Relaxed point defects in Rb2GaAlSn4 (Cc)

Each is one defect in a periodic cell, named by the atoms that it adds and removes. Nearby atoms may have rearranged, and its site needn't be the most stable one. Unless it was free, the lattice is the bulk crystal's, which may come from another functional.

One Rb vacancy (Al8Ga8Rb15Sn32, charge -1), loosely relaxed in r2SCAN:
63
Lattice="-4.6578 0 -11.4314 9.2601 -9.2712 -0.0038 -9.2601 -9.2712 0.0038" pbc="T T T"
Al -8.068 -8.09 -11.406
Sn -6.006 -11.99 -10.167
Sn -5.694 -8.985 -10.178
Sn -1.367 -7.351 -10.184
Sn -5.965 -2.646 -10.24
Sn -1.046 -13.577 -10.098
Sn 3.548 -8.887 -10.149
Sn -10.464 -7.318 -10.053
Sn -1.172 -4.296 -10.097
Rb -4.505 -5.708 -9.245
Rb -4.058 -14.836 -8.895
Rb 0.607 -10.177 -8.832
Rb -3.274 -11.065 -8.39
Rb 1.335 -6.361 -8.428
Rb -3.29 -1.804 -8.384
Rb -8.285 -9.651 -8.208
Sn 2.605 -12.776 -7.304
Sn -2.062 -17.309 -7.155
Sn -0.366 -12.991 -7.193
Sn -6.622 -12.655 -7.19
Sn -5.044 -8.276 -7.185
Sn -2.028 -8.005 -7.213
Sn -0.384 -3.56 -7.198
Sn 4.174 -8.288 -7.145
Ga 3.328 -10.523 -5.876
Al -5.851 -5.898 -5.936
Ga -1.263 -5.755 -5.855
Al -5.781 -15.114 -5.801
Ga -1.263 -15.099 -5.82
Al -1.145 -10.524 -5.815
Ga -5.853 -10.439 -5.779
Al -1.205 -1.22 -5.776
Sn -3.631 -11.239 -4.474
Sn -8.281 -6.634 -4.54
Sn 0.976 -6.596 -4.536
Sn -3.687 -1.986 -4.511
Sn -3.411 -14.258 -4.39
Sn -8.055 -9.641 -4.366
Sn 1.201 -9.64 -4.428
Sn -3.466 -5.012 -4.448
Rb 2.72 -12.956 -3.387
Rb -1.852 -17.564 -3.285
Rb -6.459 -12.923 -3.273
Rb -1.856 -8.294 -3.297
Rb 3.616 -7.455 -2.615
Rb -5.634 -7.425 -2.58
Rb -1.014 -2.851 -2.64
Rb -1.026 -12.067 -2.541
Sn 0.333 -5.88 -1.563
Sn 0.332 -15.151 -1.501
Sn 4.939 -10.522 -1.529
Sn -2.709 -14.921 -1.357
Sn -4.317 -10.487 -1.444
Sn -7.338 -10.269 -1.367
Sn 1.944 -10.323 -1.423
Sn -2.701 -5.66 -1.377
Ga 1.087 -8.127 -0.16
Al 1.215 -12.758 -0.078
Ga -3.619 -12.726 -0.052
Ga 5.702 -12.716 -0.11
Al 5.808 -8.107 -0.09
Al 1.179 -3.437 -0.097
Ga 1.16 -17.318 -0.039

One Ga vacancy (Al8Ga7Rb16Sn32, charge +3), relaxed in r2SCAN:
63
Lattice="-4.6578 0 -11.4314 9.2601 -9.2712 -0.0038 -9.2601 -9.2712 0.0038" pbc="T T T"
Ga -3.58 -17.397 -11.414
Sn -3.202 -8.077 -11.069
Sn -1.044 -3.647 -10.276
Sn -1.17 -13.516 -10.115
Sn -5.952 -11.908 -10.132
Sn -5.748 -8.926 -10.051
Sn -10.61 -7.3 -10.101
Sn -6.026 -2.71 -10.103
Sn 3.536 -9.017 -9.953
Rb -0.086 -10.024 -9.477
Rb -4.24 -14.875 -9.008
Rb -7.593 -5.983 -8.923
Rb 0.99 -6.409 -8.769
Rb -3.661 -5.394 -8.569
Rb -8.435 -9.777 -8.337
Rb -3.309 -1.657 -8.34
Rb -3.45 -11.211 -8.024
Sn -2.013 -17.202 -7.235
Sn -0.36 -12.773 -7.206
Sn -6.684 -12.698 -7.16
Sn 2.586 -12.541 -7.155
Sn -0.39 -3.509 -7.208
Sn -5.232 -8.207 -7.092
Sn 4.183 -8.205 -7.056
Sn -2.24 -8.078 -6.806
Ga -1.184 -14.978 -5.894
Ga 3.4 -10.429 -5.761
Ga -1.141 -5.792 -5.837
Al 3.397 -5.828 -5.794
Al -5.932 -5.714 -5.792
Al -1.195 -1.222 -5.761
Ga -5.963 -10.444 -5.688
Al -1.078 -10.328 -5.723
Sn -3.436 -14.15 -4.521
Sn -3.378 -5.082 -4.494
Sn -3.655 -2.06 -4.539
Sn 1.321 -9.519 -4.406
Sn -8.293 -6.593 -4.399
Sn 1.001 -6.584 -4.411
Sn -3.611 -11.161 -4.309
Sn -8.172 -9.587 -4.309
Rb -2.273 -17.4 -3.831
Rb -0.406 -12.586 -3.364
Rb -6.51 -12.895 -3.255
Rb -5.255 -7.925 -3.198
Rb -0.986 -2.924 -2.692
Rb 3.277 -13.449 -2.554
Rb -1.292 -8.932 -2.329
Rb 3.624 -7.214 -2.287
Sn 5.114 -10.534 -1.655
Sn -2.577 -14.885 -1.558
Sn 2.074 -10.315 -1.452
Sn 0.346 -15.225 -1.419
Sn 0.337 -5.857 -1.355
Sn -2.704 -5.782 -1.439
Sn -4.447 -10.575 -1.272
Sn -7.442 -10.254 -1.345
Al 6.526 -8.242 -0.486
Ga -3.356 -12.795 -0.11
Ga -3.536 -3.494 -0.13
Al 1.109 -12.645 -0.046
Al -3.601 -8.147 -0.02
Al 1.059 -3.379 -0.05

One Ga vacancy (Al8Ga7Rb16Sn32, charge +2, atomic moments summing to 0.5 μB), relaxed in r2SCAN:
63
Lattice="-4.6578 0 -11.4314 9.2601 -9.2712 -0.0038 -9.2601 -9.2712 0.0038" pbc="T T T"
Ga -3.578 -17.408 -11.423
Sn -3.194 -8.064 -11.091
Sn -5.96 -11.89 -10.154
Sn -1.059 -3.606 -10.194
Sn -1.174 -13.515 -10.107
Sn -5.744 -8.907 -10.062
Sn -10.613 -7.3 -10.105
Sn -6.015 -2.715 -10.107
Sn 3.531 -9.017 -9.953
Rb -0.091 -10.019 -9.446
Rb -4.263 -14.877 -9.026
Rb -7.603 -5.993 -8.912
Rb 0.927 -6.415 -8.79
Rb -3.643 -5.427 -8.591
Rb -8.443 -9.795 -8.363
Rb -3.322 -1.66 -8.314
Rb -3.44 -11.186 -8.058
Sn -2.016 -17.197 -7.229
Sn -0.359 -12.764 -7.198
Sn -6.686 -12.698 -7.175
Sn 2.596 -12.544 -7.163
Sn -0.4 -3.526 -7.188
Sn -5.22 -8.202 -7.093
Sn 4.172 -8.201 -7.056
Sn -2.237 -8.082 -6.754
Ga -1.182 -14.975 -5.889
Ga 3.405 -10.427 -5.76
Ga -1.158 -5.806 -5.81
Al 3.383 -5.827 -5.802
Al -5.914 -5.7 -5.799
Al -1.186 -1.219 -5.755
Ga -5.945 -10.46 -5.712
Al -1.122 -10.354 -5.703
Sn -3.441 -14.168 -4.491
Sn -3.384 -5.046 -4.493
Sn -3.654 -2.043 -4.52
Sn -3.6 -11.187 -4.35
Sn 1.309 -9.541 -4.413
Sn -8.274 -6.589 -4.403
Sn 0.998 -6.598 -4.413
Sn -8.148 -9.588 -4.32
Rb -2.213 -17.395 -3.796
Rb -6.51 -12.897 -3.263
Rb -0.434 -12.592 -3.337
Rb -5.204 -7.935 -3.264
Rb -0.983 -2.903 -2.67
Rb 3.28 -13.466 -2.534
Rb -1.283 -8.91 -2.348
Rb 3.625 -7.228 -2.311
Sn 5.106 -10.53 -1.641
Sn -2.594 -14.885 -1.501
Sn 2.065 -10.321 -1.462
Sn -2.707 -5.773 -1.451
Sn 0.338 -15.232 -1.42
Sn -7.401 -10.258 -1.352
Sn 0.337 -5.852 -1.37
Sn -4.4 -10.587 -1.347
Al 6.5 -8.24 -0.467
Ga -3.401 -12.762 -0.097
Ga -3.536 -3.495 -0.12
Al 1.106 -12.643 -0.048
Al -3.605 -8.15 -0.048
Al 1.092 -3.378 -0.037

One Al vacancy (Al7Ga8Rb16Sn32, charge +1, atomic moments summing to 1 μB), relaxed in r2SCAN:
63
Lattice="-4.6578 0 -11.4314 9.2601 -9.2712 -0.0038 -9.2601 -9.2712 0.0038" pbc="T T T"
Sn -1.031 -13.553 -10.162
Sn -10.586 -7.266 -10.2
Sn -5.898 -2.626 -10.189
Sn -6.001 -12.01 -10.141
Sn -5.811 -8.998 -10.095
Sn -1.186 -4.312 -10.05
Sn -1.394 -7.283 -10.026
Sn 4.182 -9.085 -9.839
Rb 1.946 -6.129 -9.55
Rb -4.481 -5.719 -9.208
Rb -9.01 -10.314 -9.115
Rb -2.998 -10.693 -8.897
Rb 0.802 -9.855 -8.823
Rb -3.748 -14.463 -8.353
Rb -8.05 -6.645 -8.144
Rb -3.436 -2.419 -7.808
Sn 2.52 -12.679 -7.258
Sn -2.052 -17.382 -7.195
Sn -0.443 -12.861 -7.223
Sn -6.683 -12.695 -7.201
Sn -5.031 -8.317 -7.092
Sn 4.231 -8.262 -7.064
Sn -2.022 -7.963 -7.138
Sn -0.335 -3.68 -7.107
Al -1.2 -10.461 -5.853
Ga -1.287 -15.088 -5.832
Ga -5.967 -10.481 -5.817
Ga 3.297 -10.429 -5.788
Al -5.794 -5.897 -5.793
Ga -1.281 -5.771 -5.753
Al 3.34 -5.824 -5.813
Al -10.412 -10.423 -5.736
Sn -3.688 -11.221 -4.592
Sn -3.452 -14.217 -4.529
Sn -8.386 -6.659 -4.464
Sn -8.088 -9.584 -4.368
Sn 1.134 -9.566 -4.38
Sn 0.965 -6.591 -4.433
Sn -3.495 -4.956 -4.354
Sn -3.715 -1.94 -4.401
Rb 2.363 -12.864 -3.633
Rb -2.031 -8.222 -3.439
Rb -6.313 -13.012 -3.055
Rb -0.787 -3.154 -2.991
Rb 3.806 -7.654 -2.629
Rb -5.701 -7.216 -2.477
Rb -1.167 -11.709 -2.37
Rb 7.647 -8.819 -2.187
Sn -2.808 -14.765 -1.711
Sn 0.169 -15.017 -1.628
Sn 4.753 -10.887 -1.605
Sn -4.399 -10.397 -1.527
Sn 0.412 -5.951 -1.467
Sn 1.876 -10.358 -1.386
Sn -7.388 -10.209 -1.401
Sn -2.581 -5.687 -1.325
Ga 1.124 -17.132 -0.165
Ga -3.677 -12.686 -0.155
Al 1.176 -12.833 -0.116
Al -3.426 -8.074 -0.073
Ga -3.453 -3.519 -0.07
Ga 1.095 -8.163 -0.03
Al 1.188 -3.377 -0.033

One Al vacancy (Al7Ga8Rb16Sn32, charge -1, atomic moments summing to 1.1 μB), relaxed in r2SCAN:
63
Lattice="-4.6578 0 -11.4314 9.2601 -9.2712 -0.0038 -9.2601 -9.2712 0.0038" pbc="T T T"
Sn -5.992 -12.003 -10.193
Sn -10.596 -7.363 -10.186
Sn -6.008 -2.699 -10.22
Sn -1.088 -13.598 -10.125
Sn -5.758 -8.962 -10.089
Sn -1.579 -7.209 -10.066
Sn -1.142 -4.207 -10.108
Sn 3.66 -8.983 -10.001
Rb 0.305 -10.136 -9.43
Rb -4.054 -14.841 -8.878
Rb -8.766 -10.229 -8.912
Rb -4.257 -5.526 -8.927
Rb 1.443 -6.367 -8.738
Rb -3.343 -11.136 -8.281
Rb -7.963 -6.463 -8.311
Rb -3.33 -1.896 -8.229
Sn -2.002 -17.311 -7.159
Sn -0.384 -12.862 -7.184
Sn -6.644 -12.703 -7.177
Sn 2.586 -12.635 -7.241
Sn -2.007 -8.035 -7.198
Sn -5.048 -8.286 -7.13
Sn 4.246 -8.272 -7.093
Sn -0.389 -3.654 -7.091
Al -1.078 -10.444 -5.858
Al -5.753 -15.128 -5.77
Ga -1.259 -15.057 -5.807
Ga -5.902 -10.464 -5.798
Ga 3.376 -10.453 -5.815
Al -5.792 -5.871 -5.791
Ga -1.219 -5.854 -5.789
Al -10.413 -10.458 -5.747
Sn -3.629 -11.208 -4.515
Sn -8.303 -6.611 -4.479
Sn 1.052 -6.612 -4.465
Sn -3.652 -2.022 -4.5
Sn -3.385 -14.23 -4.367
Sn -8.054 -9.613 -4.381
Sn 1.251 -9.602 -4.382
Sn -3.414 -5.034 -4.408
Rb 2.684 -12.923 -3.415
Rb -1.841 -8.3 -3.333
Rb -6.412 -12.935 -3.226
Rb -1.747 -17.714 -2.831
Rb -0.972 -2.912 -2.683
Rb -1.029 -11.946 -2.543
Rb -5.674 -7.335 -2.508
Rb 3.74 -7.434 -2.343
Sn 4.991 -10.624 -1.649
Sn 0.282 -15.049 -1.505
Sn -4.351 -10.436 -1.522
Sn 0.361 -5.891 -1.498
Sn -2.731 -14.862 -1.4
Sn 1.99 -10.324 -1.39
Sn -7.374 -10.245 -1.408
Sn -2.652 -5.71 -1.378
Ga -3.597 -12.666 -0.161
Ga -3.586 -3.526 -0.182
Ga 1.047 -17.306 -0.104
Al 1.222 -12.72 -0.081
Al -3.425 -8.106 -0.077
Ga 1.008 -8.149 -0.105
Al 1.162 -3.412 -0.07

One Al vacancy (Al7Ga8Rb16Sn32, charge -3), loosely relaxed in r2SCAN:
63
Lattice="-4.6578 0 -11.4314 9.2601 -9.2712 -0.0038 -9.2601 -9.2712 0.0038" pbc="T T T"
Sn -5.999 -12.013 -10.192
Sn -10.593 -7.364 -10.181
Sn -5.982 -2.67 -10.214
Sn -1.1 -13.587 -10.131
Sn -5.789 -8.956 -10.097
Sn -1.42 -7.342 -10.132
Sn -1.149 -4.287 -10.117
Sn 3.487 -8.878 -10.031
Rb 0.336 -10.177 -9.402
Rb -4.072 -14.856 -8.898
Rb -8.784 -10.252 -8.937
Rb -4.19 -5.557 -8.935
Rb 1.392 -6.404 -8.615
Rb -7.943 -6.403 -8.361
Rb -3.35 -11.118 -8.294
Rb -3.303 -1.802 -8.328
Sn -0.377 -12.84 -7.175
Sn -6.647 -12.714 -7.173
Sn 2.617 -12.63 -7.236
Sn -2.041 -8.033 -7.247
Sn -1.967 -17.301 -7.134
Sn -5.08 -8.281 -7.128
Sn 4.29 -8.276 -7.121
Sn -0.407 -3.665 -7.104
Al -1.091 -10.406 -5.873
Ga -1.249 -15.025 -5.804
Ga -5.921 -10.464 -5.798
Ga 3.409 -10.441 -5.819
Al -5.794 -5.854 -5.801
Ga -1.222 -5.882 -5.803
Al 3.534 -5.89 -5.77
Al -1.151 -1.217 -5.755
Sn -3.633 -11.198 -4.515
Sn -8.29 -6.595 -4.475
Sn 1.055 -6.626 -4.465
Sn -3.641 -2.047 -4.517
Sn -3.391 -14.221 -4.361
Sn -8.065 -9.622 -4.363
Sn 1.262 -9.613 -4.389
Sn -3.404 -5.046 -4.418
Rb -6.452 -12.926 -3.269
Rb 2.752 -12.928 -3.339
Rb -1.795 -8.321 -3.282
Rb -1.807 -17.636 -3.009
Rb -0.997 -11.997 -2.59
Rb -1.023 -2.842 -2.586
Rb -5.669 -7.385 -2.541
Rb 3.702 -7.364 -2.262
Sn 4.986 -10.567 -1.659
Sn 0.312 -15.085 -1.468
Sn -4.342 -10.458 -1.515
Sn 0.332 -5.89 -1.495
Sn -2.707 -14.889 -1.381
Sn -7.365 -10.259 -1.391
Sn 1.967 -10.297 -1.356
Sn -2.682 -5.702 -1.397
Ga 5.665 -12.769 -0.201
Ga -3.596 -12.701 -0.155
Al 1.207 -12.718 -0.071
Al -3.445 -8.101 -0.071
Al 1.172 -3.435 -0.067
Ga 1.027 -17.37 -0.025
Ga 1.015 -8.099 -0.025

One Al vacancy (Al7Ga8Rb16Sn32, charge -2, atomic moments summing to 0.5 μB), relaxed in r2SCAN:
63
Lattice="-4.6578 0 -11.4314 9.2601 -9.2712 -0.0038 -9.2601 -9.2712 0.0038" pbc="T T T"
Sn -6.004 -12 -10.192
Sn -10.591 -7.356 -10.184
Sn -5.983 -2.687 -10.202
Sn -1.092 -13.588 -10.116
Sn -5.784 -8.956 -10.087
Sn 3.557 -8.933 -10.052
Sn -1.426 -7.301 -10.131
Sn -1.159 -4.266 -10.1
Rb 0.329 -10.152 -9.42
Rb -4.07 -14.842 -8.904
Rb -8.792 -10.249 -8.933
Rb -4.212 -5.566 -8.939
Rb 1.449 -6.365 -8.731
Rb -3.344 -11.115 -8.301
Rb -7.957 -6.447 -8.313
Rb -3.326 -1.862 -8.256
Sn -1.993 -17.306 -7.155
Sn -0.386 -12.845 -7.176
Sn -6.643 -12.707 -7.171
Sn 2.601 -12.631 -7.242
Sn -2.025 -8.021 -7.247
Sn -5.061 -8.288 -7.122
Sn 4.257 -8.269 -7.13
Sn -0.395 -3.666 -7.099
Al -1.091 -10.406 -5.873
Al -5.741 -15.142 -5.773
Ga -1.258 -15.043 -5.806
Ga -5.917 -10.466 -5.796
Ga 3.39 -10.434 -5.823
Al -5.789 -5.866 -5.796
Ga -1.223 -5.871 -5.793
Al -1.146 -1.201 -5.753
Sn -3.634 -11.2 -4.518
Sn -8.301 -6.61 -4.475
Sn 1.056 -6.612 -4.458
Sn -3.65 -2.032 -4.515
Sn -3.384 -14.221 -4.363
Sn -8.062 -9.624 -4.369
Sn 1.257 -9.595 -4.381
Sn -3.414 -5.033 -4.406
Rb 2.662 -12.903 -3.439
Rb -1.825 -8.297 -3.313
Rb -6.429 -12.939 -3.235
Rb -1.769 -17.689 -2.889
Rb -0.994 -2.884 -2.631
Rb -1.025 -11.946 -2.548
Rb -5.671 -7.363 -2.525
Rb 3.743 -7.412 -2.295
Sn 4.957 -10.661 -1.663
Sn 0.303 -15.067 -1.501
Sn -4.346 -10.448 -1.512
Sn 0.352 -5.898 -1.487
Sn -2.707 -14.866 -1.395
Sn 1.964 -10.294 -1.364
Sn -7.37 -10.248 -1.394
Sn -2.657 -5.706 -1.377
Ga 1.044 -17.33 -0.068
Ga -3.613 -12.689 -0.145
Al 1.223 -12.715 -0.087
Al -3.438 -8.102 -0.064
Ga -3.568 -3.529 -0.146
Al 1.172 -3.419 -0.055
Ga 1.024 -8.104 -0.022

One Sn vacancy (Al8Ga8Rb16Sn31, charge +2, atomic moments summing to 1 μB), loosely relaxed in r2SCAN:
63
Lattice="-4.6578 0 -11.4314 9.2601 -9.2712 -0.0038 -9.2601 -9.2712 0.0038" pbc="T T T"
Sn -1.331 -7.383 -10.15
Sn -5.946 -2.722 -10.162
Sn -1.077 -12.966 -10.087
Sn -5.998 -12.034 -10.122
Sn 3.488 -9.031 -10.13
Sn -1.122 -4.335 -10.094
Sn -5.659 -9.059 -9.959
Rb -9.211 -10.095 -9.374
Rb -3.671 -15.028 -8.953
Rb -4.23 -5.668 -9.031
Rb 1.595 -6.159 -8.768
Rb -8.258 -6.451 -8.744
Rb 0.783 -9.943 -8.447
Rb -3.385 -11.159 -8.145
Rb -3.399 -2.04 -8.075
Sn 2.58 -12.746 -7.179
Sn -6.619 -12.625 -7.176
Sn -2.015 -8.012 -7.25
Sn -0.308 -3.582 -7.172
Sn -0.399 -12.89 -7.116
Sn -5.068 -8.25 -7.061
Sn 4.181 -8.312 -7.106
Sn -2.061 -17.474 -6.909
Ga -1.229 -5.743 -5.906
Al -5.8 -15.114 -5.848
Ga -1.234 -15.123 -5.795
Al -1.15 -10.526 -5.755
Ga 3.301 -10.485 -5.755
Al -5.817 -5.859 -5.792
Ga -5.89 -10.434 -5.744
Al -1.071 -1.262 -5.716
Sn -3.643 -11.321 -4.498
Sn 0.961 -6.616 -4.543
Sn -3.411 -4.912 -4.459
Sn -3.433 -14.325 -4.396
Sn -8.245 -6.598 -4.444
Sn -3.65 -1.923 -4.434
Sn -7.991 -9.584 -4.293
Sn 1.137 -9.599 -4.338
Rb -2.203 -8.144 -3.79
Rb -6.549 -12.941 -3.352
Rb 2.765 -12.922 -3.277
Rb -1.852 -17.591 -3.244
Rb -0.987 -12.11 -2.612
Rb 3.608 -7.446 -2.595
Rb -0.989 -2.693 -2.459
Rb -5.687 -7.192 -2.176
Sn -4.144 -10.544 -1.622
Sn 0.312 -15.087 -1.453
Sn 4.918 -10.534 -1.494
Sn 0.341 -5.883 -1.538
Sn -2.616 -5.629 -1.461
Sn -2.722 -14.963 -1.354
Sn 1.891 -10.276 -1.396
Sn -7.143 -10.306 -1.294
Al -2.721 -8.26 -0.438
Ga 0.776 -17.501 -0.318
Ga -3.576 -12.749 -0.098
Ga 5.765 -12.711 -0.096
Al 5.779 -8.203 -0.062
Ga 1.055 -8.111 -0.08
Al 1.148 -12.629 -0.008
Al 1.241 -3.453 -0.017

One Sn vacancy (Al8Ga8Rb16Sn31, charge +4), loosely relaxed in r2SCAN:
63
Lattice="-4.6578 0 -11.4314 9.2601 -9.2712 -0.0038 -9.2601 -9.2712 0.0038" pbc="T T T"
Sn -1.065 -12.957 -10.196
Sn 3.48 -9.042 -10.15
Sn -6.026 -12.02 -10.132
Sn -1.342 -7.376 -10.146
Sn -1.125 -4.329 -10.12
Sn -5.94 -2.745 -10.143
Sn -5.676 -9.054 -9.963
Rb -9.281 -10.075 -9.408
Rb -4.191 -5.651 -8.992
Rb -3.682 -14.977 -8.906
Rb -8.163 -6.425 -8.75
Rb 1.597 -6.128 -8.796
Rb 0.837 -9.884 -8.37
Rb -3.384 -11.125 -8.194
Rb -3.41 -2.039 -8.052
Sn -2.018 -7.996 -7.256
Sn -0.402 -12.843 -7.17
Sn 2.572 -12.741 -7.157
Sn -6.64 -12.6 -7.189
Sn -0.317 -3.571 -7.195
Sn 4.106 -8.305 -7.12
Sn -5.07 -8.249 -7.057
Sn -2.169 -17.459 -6.744
Al 3.41 -5.831 -5.856
Ga -1.21 -5.728 -5.909
Ga -1.199 -15.112 -5.814
Al -1.17 -10.515 -5.762
Ga -5.882 -10.444 -5.753
Al -5.806 -5.846 -5.785
Al -10.299 -10.506 -5.706
Ga 3.271 -10.48 -5.726
Sn -3.644 -11.324 -4.529
Sn 0.943 -6.611 -4.517
Sn -3.398 -4.885 -4.508
Sn -3.441 -14.369 -4.423
Sn -8.225 -6.585 -4.447
Sn -3.667 -1.879 -4.396
Sn -7.96 -9.58 -4.312
Sn 1.103 -9.599 -4.332
Rb -2.251 -8.139 -3.832
Rb -6.499 -12.968 -3.304
Rb 2.806 -12.94 -3.219
Rb -1.725 -17.72 -3.017
Rb -0.979 -12.167 -2.684
Rb 3.649 -7.537 -2.682
Rb -0.943 -2.747 -2.523
Rb -5.678 -7.195 -2.186
Sn -4.14 -10.54 -1.655
Sn 0.366 -5.887 -1.525
Sn -2.583 -5.647 -1.534
Sn 0.321 -15.096 -1.444
Sn -2.731 -14.98 -1.367
Sn 4.859 -10.541 -1.38
Sn 1.83 -10.27 -1.378
Sn -7.138 -10.314 -1.303
Al -2.712 -8.274 -0.463
Ga 0.819 -17.509 -0.291
Ga -3.585 -12.742 -0.137
Ga 1.043 -8.095 -0.064
Ga -3.438 -3.516 -0.104
Al 1.079 -12.641 -0.037
Al 5.736 -8.19 -0.023
Al 1.234 -3.456 -0.021

One Sn vacancy (Al8Ga8Rb16Sn31, charge -2, atomic moments summing to 0.8 μB), relaxed in r2SCAN:
63
Lattice="-4.6578 0 -11.4314 9.2601 -9.2712 -0.0038 -9.2601 -9.2712 0.0038" pbc="T T T"
Al -3.306 -12.208 -11.27
Ga -12.782 -8.515 -11.269
Sn -1.348 -7.227 -10.253
Rb -5.106 -14.993 -10.246
Sn -5.882 -11.695 -10.217
Sn -6.011 -2.826 -10.166
Sn 3.39 -9.096 -10.096
Sn -5.697 -8.779 -10.102
Sn -10.691 -7.33 -10.068
Sn -1.008 -4.209 -10.097
Sn -1.225 -13.587 -10.021
Rb 0.168 -10.339 -9.213
Rb -8.721 -10.128 -8.841
Rb -3.916 -5.49 -8.744
Rb -7.849 -6.3 -8.489
Rb -3.295 -1.772 -8.345
Rb 1.155 -6.68 -8.066
Rb -3.437 -11.609 -7.821
Sn -6.704 -12.648 -7.287
Sn 4.273 -8.155 -7.293
Sn 2.693 -12.65 -7.189
Sn -2.021 -8.135 -7.201
Sn -2.024 -17.233 -7.149
Sn -4.981 -8.309 -7.138
Sn -0.276 -12.882 -7.033
Sn -0.428 -3.615 -7.039
Al -5.647 -14.961 -6.041
Ga 3.401 -10.38 -5.878
Ga -1.147 -15.102 -5.786
Al -5.757 -5.893 -5.82
Ga -5.836 -10.484 -5.749
Al -1.078 -10.498 -5.722
Al -10.401 -10.371 -5.694
Ga -1.264 -5.878 -5.74
Sn -8.13 -6.588 -4.619
Sn -3.397 -14.241 -4.484
Sn -3.611 -1.924 -4.469
Sn -7.987 -9.562 -4.431
Sn 1.22 -9.639 -4.38
Sn 1.052 -6.594 -4.427
Sn -3.434 -4.988 -4.389
Sn -3.554 -11.237 -4.338
Rb 4.187 -7.956 -3.566
Rb -6.471 -12.982 -3.379
Rb 2.817 -12.928 -3.179
Rb -1.829 -8.319 -3.243
Rb -0.805 -12.796 -2.655
Rb -1.25 -17.288 -2.6
Rb -0.978 -2.789 -2.594
Rb -5.877 -7.207 -2.249
Sn 5.007 -10.498 -1.475
Sn -4.276 -10.434 -1.475
Sn 0.352 -5.814 -1.536
Sn -3.846 -14.853 -1.437
Sn -7.231 -10.412 -1.387
Sn 2.021 -10.074 -1.427
Sn -2.699 -5.645 -1.409
Ga 5.614 -12.81 -0.085
Ga -3.461 -12.59 -0.082
Al -3.455 -8.036 -0.068
Ga 1.071 -7.958 -0.132
Al 5.67 -8.018 -0.133
Al 1.246 -3.506 -0.087

One Sn vacancy (Al8Ga8Rb16Sn31, charge +3, atomic moments summing to 0.5 μB), loosely relaxed in r2SCAN:
63
Lattice="-4.6578 0 -11.4314 9.2601 -9.2712 -0.0038 -9.2601 -9.2712 0.0038" pbc="T T T"
Sn -1.061 -12.911 -10.161
Sn -6.01 -12.029 -10.119
Sn 3.492 -9.037 -10.14
Sn -1.332 -7.394 -10.14
Sn -1.119 -4.347 -10.095
Sn -5.939 -2.739 -10.141
Sn -5.661 -9.057 -9.958
Rb -9.221 -10.101 -9.373
Rb -4.218 -5.667 -9.017
Rb -3.66 -15.002 -8.94
Rb 1.608 -6.147 -8.779
Rb -8.224 -6.481 -8.707
Rb 0.858 -9.861 -8.339
Rb -3.401 -11.163 -8.143
Rb -3.386 -2.032 -8.087
Sn -0.39 -12.85 -7.17
Sn 2.587 -12.74 -7.179
Sn -6.63 -12.62 -7.17
Sn -2.028 -8.014 -7.248
Sn -0.311 -3.587 -7.17
Sn -5.075 -8.251 -7.062
Sn 4.188 -8.305 -7.102
Sn -2.065 -17.474 -6.904
Ga -1.227 -5.75 -5.908
Al -5.81 -15.109 -5.847
Ga -1.26 -15.102 -5.811
Al -1.166 -10.52 -5.756
Al -5.819 -5.857 -5.796
Ga 3.308 -10.48 -5.74
Ga -5.898 -10.429 -5.746
Al -1.069 -1.265 -5.713
Sn -3.656 -11.317 -4.501
Sn -8.256 -6.575 -4.464
Sn 0.957 -6.619 -4.537
Sn -3.412 -4.913 -4.48
Sn -3.451 -14.311 -4.4
Sn -3.652 -1.949 -4.425
Sn -7.998 -9.576 -4.303
Sn 1.133 -9.605 -4.34
Rb -2.201 -8.153 -3.788
Rb -6.564 -12.931 -3.359
Rb 2.765 -12.93 -3.266
Rb -1.858 -17.612 -3.228
Rb -0.993 -12.135 -2.643
Rb 3.612 -7.455 -2.596
Rb -0.978 -2.675 -2.448
Rb -5.678 -7.217 -2.224
Sn -4.141 -10.547 -1.622
Sn 0.319 -15.101 -1.46
Sn 0.354 -5.879 -1.537
Sn -2.598 -5.641 -1.511
Sn 4.872 -10.544 -1.442
Sn 1.856 -10.27 -1.389
Sn -2.712 -14.972 -1.345
Sn -7.13 -10.311 -1.286
Al -2.726 -8.266 -0.435
Ga 0.801 -17.508 -0.312
Ga -3.579 -12.755 -0.102
Ga 1.05 -8.101 -0.07
Ga -3.457 -3.492 -0.094
Al 1.103 -12.635 -0.031
Al 5.769 -8.212 -0.039
Al 1.246 -3.462 -0.017
